Relaxed surfaces of Nb48FeSi15 (P1)

Miller indices refer to the conventional cell with roughly a = 11.5 Å, b = 11.5 Å, c = 10.4 Å, alpha = 63.0°, beta = 117.0°, gamma = 101.9°. A slab's termination, or an adsorbate's site, needn't be the most stable one. Unless it was free, the lattice is the bulk crystal's, which may come from another functional.

A (010) slab (2 Fe, 96 Nb and 30 Si atoms), relaxed in r2SCAN with the first 52 atoms held:
128
Lattice="11.4809 0 0 2.0968 18.5423 0 0 0 24.518" pbc="T T F"
Si 8.66 4.591 10.748
Si 6.303 9.232 10.739
Si 3.967 13.862 10.748
Si 13.091 18.503 10.739
Nb 9.276 1.975 10.844
Nb 4.584 11.246 10.844
Nb 6.943 6.597 10.859
Nb 2.251 15.868 10.859
Nb 6.613 0.628 11.182
Nb 4.277 5.262 11.175
Nb 1.921 9.899 11.182
Nb 11.066 14.533 11.175
Si 4.871 2.698 11.307
Si 2.546 7.331 11.306
Si 11.66 11.969 11.307
Si 9.334 16.603 11.306
Nb 11.06 4.354 11.92
Nb 8.677 9.002 11.896
Nb 6.368 13.625 11.92
Nb 3.985 18.273 11.896
Nb 2.349 2.901 12.006
Nb 11.522 7.518 12.018
Nb 9.137 12.172 12.006
Nb 6.83 16.789 12.018
Nb 7.024 3.471 12.505
Nb 4.695 8.119 12.514
Nb 2.332 12.742 12.505
Nb 11.483 17.39 12.514
Nb 11.166 1.457 12.959
Nb 8.825 6.039 12.978
Nb 6.474 10.728 12.959
Nb 4.133 15.31 12.978
Si 8.322 1.182 13.114
Si 5.974 5.818 13.128
Si 3.63 10.453 13.114
Si 12.763 15.089 13.128
Nb 4.541 0.975 13.199
Nb 2.231 5.616 13.206
Nb 11.33 10.246 13.199
Nb 9.02 14.888 13.206
Nb 4.502 3.726 13.937
Nb 2.198 8.358 13.943
Nb 11.291 12.997 13.937
Nb 8.987 17.63 13.943
Si 9.912 8.121 14.035
Si 5.22 17.392 14.035
Fe 0.904 3.434 14.078
Fe 7.693 12.705 14.078
Nb 9.37 3.263 14.189
Nb 7.057 7.909 14.19
Nb 4.678 12.534 14.189
Nb 2.365 17.18 14.19
Nb 2.182 1.397 7.612
Nb 11.341 6.038 7.622
Nb 8.971 10.668 7.612
Nb 6.649 15.309 7.622
Si 1.254 3.867 7.85
Si 8.043 13.138 7.85
Si 10.369 8.487 7.85
Si 5.677 17.759 7.85
Nb 10.426 1.07 8.372
Nb 5.175 1.339 8.368
Nb 8.113 5.709 8.381
Nb 2.85 5.978 8.372
Nb 5.734 10.341 8.372
Nb 11.964 10.61 8.368
Nb 3.421 14.981 8.381
Nb 9.639 15.249 8.372
Si 7.754 0.923 8.773
Si 5.429 5.566 8.776
Si 3.062 10.194 8.773
Si 12.218 14.837 8.776
Nb 10.23 3.911 8.856
Nb 7.872 8.53 8.862
Nb 5.538 13.183 8.856
Nb 3.18 17.801 8.862
Nb 3.527 3.401 9.134
Nb 1.169 8.041 9.146
Nb 10.316 12.673 9.134
Nb 7.958 17.312 9.146
Nb 6.796 3.385 9.488
Nb 4.447 8.024 9.49
Nb 2.104 12.656 9.488
Nb 11.236 17.295 9.49
Nb 0.817 2.1 10.017
Nb 7.606 11.371 10.017
Nb 9.968 6.742 10.052
Nb 5.276 16.014 10.052
Nb 3.584 0.558 10.23
Nb 1.254 5.205 10.244
Nb 10.372 9.829 10.23
Nb 8.043 14.476 10.244
Nb 2.056 1.177 14.702
Nb 11.237 5.829 14.696
Nb 8.844 10.448 14.702
Nb 6.545 15.1 14.696
Nb 6.69 1.848 15.1
Nb 1.998 11.119 15.1
Nb 4.414 6.506 15.161
Nb 11.203 15.777 15.161
Nb 9.51 0.326 15.281
Nb 7.157 4.942 15.269
Nb 4.818 9.597 15.281
Nb 2.465 14.213 15.269
Nb 11.727 8.658 15.741
Nb 7.035 17.93 15.741
Nb 2.535 4.01 15.81
Nb 9.324 13.282 15.81
Si 4.181 1.896 15.895
Si 1.895 6.562 15.905
Si 10.97 11.167 15.895
Si 8.684 15.833 15.905
Nb 11.225 2.914 16.035
Nb 6.533 12.185 16.035
Nb 8.762 7.476 16.245
Nb 4.07 16.747 16.245
Si 9.566 4.919 16.425
Si 4.874 14.19 16.425
Si 0.395 0.293 16.466
Si 7.184 9.564 16.466
Nb 5.406 3.959 16.75
Nb 2.981 8.75 16.73
Nb 12.194 13.23 16.75
Nb 9.77 18.021 16.73
Nb 8.271 2.737 16.848
Nb 6.232 7.166 16.83
Nb 3.579 12.009 16.848
Nb 13.021 16.438 16.83

A (010) slab (2 Fe, 96 Nb and 30 Si atoms), relaxed in r2SCAN with the first 52 atoms held:
128
Lattice="11.4809 0 0 2.0968 18.5423 0 0 0 24.5141" pbc="T T F"
Si 4.211 2.003 10.728
Si 1.865 6.632 10.721
Si 11 11.275 10.728
Si 8.654 15.903 10.721
Nb 2.484 4.078 10.845
Nb 9.273 13.35 10.845
Nb 11.6 8.718 10.855
Nb 6.908 17.989 10.855
Nb 8.981 7.376 11.111
Nb 4.289 16.647 11.111
Nb 11.304 2.707 11.199
Nb 6.612 11.979 11.199
Si 0.462 0.084 11.286
Si 9.596 4.721 11.3
Si 7.25 9.356 11.286
Si 4.904 13.993 11.3
Nb 5.456 4.052 11.88
Nb 3.095 8.687 11.874
Nb 12.245 13.323 11.88
Nb 9.884 17.958 11.874
Nb 8.278 2.58 12.013
Nb 5.934 7.207 11.999
Nb 3.586 11.851 12.013
Nb 12.723 16.478 11.999
Nb 2.361 1.354 12.496
Nb 11.491 6.004 12.499
Nb 9.15 10.625 12.496
Nb 6.799 15.275 12.499
Nb 5.504 1.29 12.964
Nb 3.165 5.924 12.955
Nb 12.293 10.561 12.964
Nb 9.953 15.195 12.955
Si 1.29 3.78 13.118
Si 10.407 8.397 13.129
Si 8.079 13.051 13.118
Si 5.715 17.668 13.129
Nb 10.358 0.821 13.188
Nb 8.034 5.488 13.199
Nb 5.666 10.092 13.188
Nb 3.342 14.76 13.199
Nb 10.222 3.853 13.942
Nb 7.865 8.472 13.941
Nb 5.53 13.124 13.942
Nb 3.173 17.743 13.941
Si 7.819 0.907 14.02
Si 5.485 5.551 14.02
Si 3.126 10.178 14.02
Si 12.274 14.822 14.02
Nb 3.604 3.401 14.169
Nb 1.25 8.035 14.19
Nb 10.393 12.672 14.169
Nb 8.039 17.306 14.19
Nb 7.06 3.46 7.644
Nb 4.572 8.004 7.588
Nb 2.368 12.731 7.644
Nb 11.361 17.276 7.588
Si 5.945 5.781 7.842
Si 12.734 15.052 7.842
Si 8.366 1.135 7.866
Si 3.674 10.406 7.866
Nb 8.644 5.89 8.14
Nb 3.952 15.161 8.14
Nb 11.04 1.157 8.259
Nb 6.348 10.429 8.259
Nb 4.697 0.913 8.351
Nb 2.521 5.596 8.358
Nb 11.486 10.185 8.351
Nb 9.31 14.867 8.358
Si 0.791 3.433 8.772
Fe 10.024 8.005 8.8
Si 7.58 12.704 8.772
Fe 5.332 17.277 8.8
Nb 4.606 3.682 8.86
Nb 2.208 8.329 8.861
Nb 11.395 12.953 8.86
Nb 8.997 17.6 8.861
Nb 6.967 7.847 9.119
Nb 2.275 17.118 9.119
Nb 9.391 3.209 9.152
Nb 4.699 12.48 9.152
Nb 2.126 1.197 9.485
Nb 11.276 5.768 9.495
Nb 8.915 10.468 9.485
Nb 6.584 15.039 9.495
Nb 6.722 1.793 10.022
Nb 2.03 11.064 10.022
Nb 4.386 6.424 10.06
Nb 11.174 15.695 10.06
Nb 9.487 0.307 10.194
Nb 7.167 4.972 10.158
Nb 4.795 9.578 10.194
Nb 2.475 14.243 10.158
Nb 6.74 3.301 14.704
Nb 4.385 7.929 14.7
Nb 2.048 12.572 14.704
Nb 11.174 17.2 14.7
Nb 0.876 2.108 15.136
Nb 7.665 11.379 15.136
Nb 10.016 6.75 15.173
Nb 5.324 16.021 15.173
Nb 3.616 0.648 15.259
Nb 1.281 5.286 15.256
Nb 10.405 9.919 15.259
Nb 8.069 14.557 15.256
Nb 9.3 2.1 15.723
Nb 6.954 6.736 15.741
Nb 4.608 11.371 15.723
Nb 2.262 16.007 15.741
Si 10.911 0.031 15.882
Si 8.573 4.668 15.887
Si 6.219 9.302 15.882
Si 3.881 13.939 15.887
Nb 6.64 0.417 16.245
Nb 4.304 5.055 16.239
Nb 1.948 9.688 16.245
Nb 11.092 14.326 16.239
Si 5.018 2.543 16.519
Si 2.676 7.177 16.536
Si 11.807 11.814 16.519
Si 9.465 16.448 16.536
Nb 10.981 4.291 16.731
Nb 8.619 8.944 16.73
Nb 6.289 13.562 16.731
Nb 3.927 18.215 16.73
Nb 2.511 3.241 16.796
Nb 11.654 7.887 16.821
Nb 9.3 12.512 16.796
Nb 6.962 17.159 16.821

A (10-1) slab (2 Fe, 96 Nb and 30 Si atoms, net moment 3.4 μB), relaxed in r2SCAN with the first 62 atoms held:
128
Lattice="11.4585 0 0 2.3416 11.2395 0 0 0 30.8006" pbc="T T F"
Nb 10.108 0.431 11.637
Nb 5.437 5.955 11.823
Nb 6.975 0.799 11.882
Nb 11.648 3.147 12.039
Si 7.587 4.532 12.035
Nb 10.094 5.27 12.164
Nb 7.919 7.369 12.222
Si 2.895 10.054 12.301
Nb 2.116 0.853 12.389
Si 11.705 7.363 12.41
Nb 3.212 3.84 12.507
Si 4.66 1.618 12.672
Nb 3.081 7.413 12.707
Nb 10.013 9.369 12.656
Nb 7.028 10.275 13.146
Nb 8.81 2.627 13.432
Si 8.841 0.063 13.912
Nb 5.856 3.568 13.871
Nb 1.313 5.546 13.891
Nb 12.644 9.104 14.073
Nb 11.385 0.861 14.188
Si 4.171 5.589 14.167
Si 1.5 2.904 14.286
Nb 7.92 5.534 14.375
Nb 5.801 7.702 14.434
Fe 8.367 8.52 14.485
Nb 4.228 9.804 14.541
Nb 6.516 0.854 14.692
Nb 10.34 7.02 14.751
Nb 3.387 1.276 14.954
Nb 10.58 3.857 14.963
Nb 2.944 7.178 15.838
Nb 10.105 9.743 15.868
Nb 3.111 4.056 16.041
Nb 6.981 10.165 16.114
Nb 9.292 1.226 16.26
Si 5.251 2.621 16.266
Nb 7.757 3.346 16.359
Nb 5.609 5.459 16.405
Si 12.019 8.126 16.513
Si 9.345 5.459 16.627
Nb 2.128 10.174 16.62
Nb 0.86 1.933 16.729
Nb 12.196 5.494 16.916
Nb 7.649 7.478 16.866
Si 4.657 10.97 16.894
Nb 4.707 8.402 17.357
Nb 6.48 0.725 17.672
Nb 3.515 1.676 18.109
Nb 10.422 3.617 18.082
Si 8.839 9.395 18.146
Nb 10.3 7.2 18.283
Si 1.81 3.674 18.392
Nb 11.384 10.185 18.417
Si 10.612 0.983 18.503
Nb 5.576 3.66 18.608
Nb 3.419 5.764 18.659
Si 5.935 6.501 18.738
Nb 1.866 7.897 18.764
Nb 6.525 10.226 18.916
Nb 8.079 5.071 18.981
Nb 3.384 10.598 19.182
Nb 1.063 2.54 7.611
Nb 7.603 10.835 7.632
Si 9.952 6.336 7.765
Nb 7.913 7.922 7.811
Nb 9.529 2.913 7.855
Nb 2.508 5.103 7.948
Si 2.907 0.783 7.975
Nb 10.151 9.238 7.999
Nb 12.456 7.158 8.144
Si 2.495 9.331 8.115
Nb 4.429 2.938 8.208
Si 6.991 3.487 8.316
Nb 5.577 5.7 8.419
Nb 5.529 9.411 8.486
Nb 9.883 0.057 8.573
Nb 6.953 0.93 8.954
Nb 11.207 4.535 9.235
Nb 8.166 5.477 9.606
Nb 3.692 7.478 9.555
Si 11.197 1.935 9.713
Nb 3.547 11.001 9.792
Nb 2.281 2.797 9.968
Si 6.476 7.501 9.961
Si 3.852 4.841 10.097
Nb 10.277 7.472 10.148
Nb 4.202 0.519 10.313
Nb 8.093 9.561 10.296
Si 10.585 10.293 10.313
Nb 8.884 2.803 10.433
Nb 12.776 8.893 10.526
Nb 5.736 3.173 10.683
Nb 1.498 5.763 10.797
Nb 5.238 9.099 11.553
Nb 8.26 1.925 19.239
Nb 11.982 5.278 19.98
Nb 7.757 7.863 20.132
Nb 0.727 2.142 20.278
Nb 4.614 8.223 20.349
Si 2.915 0.75 20.47
Nb 5.407 1.479 20.51
Nb 9.315 10.521 20.489
Nb 3.209 3.586 20.709
Si 9.64 6.198 20.718
Si 7.044 3.535 20.841
Nb 11.219 8.235 20.838
Nb 9.976 0.036 21.004
Nb 5.368 5.573 21.15
Si 2.303 9.084 21.092
Nb 9.807 3.551 21.251
Nb 2.297 6.492 21.523
Nb 6.557 10.114 21.831
Nb 3.616 10.96 22.219
Nb 7.958 1.619 22.316
Nb 7.908 5.342 22.397
Si 6.496 7.563 22.487
Nb 1.081 3.878 22.617
Nb 9.065 8.105 22.597
Si 11.027 1.712 22.691
Nb 3.37 1.745 22.795
Si 10.623 10.242 22.823
Nb 11.013 5.919 22.85
Nb 5.516 3.121 22.963
Nb 3.955 8.098 22.953
Fe 3.612 4.839 23.052
Nb 5.935 0.182 23.168
Nb 12.454 8.458 23.201

A (101) slab (2 Fe, 96 Nb and 30 Si atoms, net moment 2 μB), relaxed in r2SCAN with the first 50 atoms held:
128
Lattice="11.4585 0 0 -4.4081 17.2773 0 0 0 26.2962" pbc="T T F"
Si 2.364 15.164 10.868
Nb 10.577 1.93 11.434
Nb 2.819 12.628 11.53
Nb 0.051 14.237 11.52
Nb 5.74 8.525 11.583
Nb 1.751 9.621 11.613
Nb 8.486 10.749 11.559
Nb 4.909 14.734 11.584
Nb 8.038 0.041 11.685
Nb -3.09 13.899 11.828
Nb 3.187 4.369 11.93
Nb 7.112 16.493 11.949
Nb 2.161 1.326 12.022
Nb 7.947 3.26 11.99
Nb -0.75 5.438 11.961
Nb 0.506 16.989 12.046
Nb 5.841 12.026 12.11
Si 0.829 3.465 12.735
Nb 6.049 5.607 12.705
Si -1.817 16.059 12.67
Nb 4.962 2.592 12.774
Nb 3.367 7.369 12.806
Si 0.516 7.659 12.832
Nb 8.239 7.875 12.878
Si -1.242 12.343 12.886
Si 8.564 5.377 13.411
Nb -0.908 9.846 13.376
Si 6.8 10.037 13.474
Nb 3.942 10.316 13.489
Nb 2.347 15.09 13.48
Si 9.116 1.628 13.618
Nb 1.265 12.062 13.58
Si 6.479 14.224 13.559
Nb 6.791 0.7 14.229
Nb 1.471 5.676 14.189
Nb 0.202 1.192 14.341
Nb 8.067 12.252 14.321
Nb -0.618 14.464 14.319
Nb 5.159 16.366 14.265
Nb 4.107 13.341 14.355
Nb 10.383 3.776 14.454
Nb 3.662 0.356 14.587
Nb 2.391 2.953 14.71
Nb 5.573 8.071 14.679
Nb 7.25 3.46 14.762
Nb 4.496 5.059 14.77
Nb -1.179 7.003 14.756
Nb 1.511 9.167 14.751
Nb -3.272 15.76 14.859
Si 4.935 2.516 15.398
Si 5.55 4.884 7.497
Si 2.271 2.622 7.947
Nb 5.09 2.426 8.012
Si 1.736 6.963 8.017
Si -0.05 11.596 8.045
Nb 9.145 7.625 8.194
Nb 10.77 2.278 8.396
Nb 7.957 4.639 8.354
Nb 3.249 4.971 8.687
Nb 0.487 9.089 8.77
Nb -2.262 10.369 8.836
Nb 3.696 15.829 8.817
Nb 6.144 6.958 8.922
Nb 2.441 11.045 8.902
Nb -0.545 5.963 8.97
Nb 1.343 13.594 9.047
Nb 5.971 10.079 9.138
Nb 1.055 0.584 9.307
Nb 8.129 1.765 9.37
Nb 3.481 8.328 9.407
Nb -1.738 13.116 9.428
Nb 1.289 16.874 9.378
Nb 4.526 12.831 9.459
Nb 6.974 14.902 9.484
Si 7.254 12.291 9.688
Si 5.621 17.19 9.806
Nb 3.695 1.889 10.036
Nb 1.028 3.574 10.074
Si 9.701 3.9 10.07
Nb 5.749 4.078 10.112
Nb -1.733 16.086 10.127
Si 7.861 8.597 10.184
Nb 8.202 6.081 10.676
Si 4.397 6.295 10.689
Nb 1.605 6.642 10.722
Nb -0.005 11.38 10.733
Fe 6.275 1.652 10.785
Nb -1.069 8.354 10.839
Si 4.125 10.492 10.826
Si 3.175 7.2 15.479
Nb 8.427 9.328 15.459
Nb 7.329 6.31 15.569
Nb 5.714 11.05 15.568
Si 2.925 11.391 15.605
Nb -0.892 11.607 15.599
Si 1.132 16.074 15.599
Nb 1.551 13.586 16.149
Nb 9.024 1.58 16.159
Si -2.4 13.794 16.214
Nb 6.284 14.102 16.205
Nb 3.651 15.808 16.226
Fe -0.41 9.182 16.339
Si 1.682 0.477 16.503
Si 0.013 5.35 16.544
Nb 0.332 2.758 16.782
Nb 2.803 4.829 16.83
Nb 9.002 4.528 16.876
Nb 3.824 9.359 16.884
Nb 6.054 0.941 16.983
Nb 6.247 17.111 16.994
Nb 1.229 7.556 17.111
Nb -0.886 15.919 17.064
Nb 5.923 4.104 17.257
Nb 7.785 11.776 17.304
Nb 4.874 6.64 17.384
Nb 9.561 7.267 17.446
Nb 1.238 10.74 17.439
Nb 3.594 1.851 17.474
Nb 6.832 8.586 17.508
Nb 4.054 12.746 17.594
Nb -0.613 13.125 17.897
Nb -3.5 15.37 17.923
Nb -1.814 10.026 18.003
Nb 2.015 15.389 18.17
Si 7.339 6.077 18.254
Si 5.564 10.716 18.266
Si 5.057 15.082 18.334
Si 1.763 12.894 18.784
